Computed properties of La2HfZrN2O4 (C2)

La2HfZrN2O4 was modelled from LaHfNO2 (I212121; itself a constructed crystal) by replacing 50% of the Hf by Zr in an ordered pattern.

How was it computed?
Structure relaxed by r2SCAN in our DFT code. Also run on that structure: the hybrid HSE06 (Quantum ESPRESSO). Relaxed separately: PBEsol (our DFT code).

Computing times, on virtual CPUs of a shared AMD EPYC server
Method | k-points | One run
r2SCAN (our DFT code) | 6×6×6 | 1.9 min on 1 CPU
PBEsol (our DFT code) | 6×6×6 | 78 s on 1 CPU
r2SCAN+D3(BJ) (our DFT code) | 6×6×6 | 67 s on 1 CPU
MGGAC (VASP) | 6×6×6 | not given
HSE06 (Quantum ESPRESSO) | 3×3×3 | not given
HISS (our DFT code) | 3×3×3 | 73 s on 1 CPU
One run is the wall time to compute the 10-atom cell from scratch, at fixed geometry with those k-points, plus any analysis of its bands, orbitals and charges, which differs between methods.

A static permittivity above about 25 can be sensitive to the pseudopotential for Hf. Programs then differ by 10 to 40%, and two that agree can share an error.

What does the calculation predict?
Property | Method and value
Band gap (eV) | r2SCAN gives 2.76, HSE06 gives 3.29, PBEsol gives 2.30
Formation energy (eV/atom) | r2SCAN gives −3.082, PBEsol gives −2.873
Volume per atom (Å³) | r2SCAN gives 14.04, PBEsol gives 13.78
Mean static permittivity | r2SCAN gives 45.2, PBEsol gives 46.6
Bulk modulus (GPa) | PBEsol gives 180

In r2SCAN the gap is indirect; the valence edge is mainly N p; the conduction edge is mainly Zr d, Hf d and La d.

What is known of its stability?
At 0 K, r2SCAN finds no imaginary vibration at the zone centre, though the machine-learned potential SevenNet-0 finds it unstable, with imaginary vibration in a supercell of 80 atoms (down to 68i cm⁻¹).

Where are the atoms?
The crystal is monoclinic, C2 (No. 5), with a = 10.027 Å, b = 5.878 Å, c = 5.870 Å, β = 125.7°. Its sites are N 4c (0.4375, 0.250, 0.186); O 4c (0.2483, 0.000, 0.355), 4c (0.0572, 0.248, 0.809); La 4c (0.2496, 0.500, 0.229); Zr 2b (0, 0.517, 1/2); Hf 2a (0, 0.986, 0).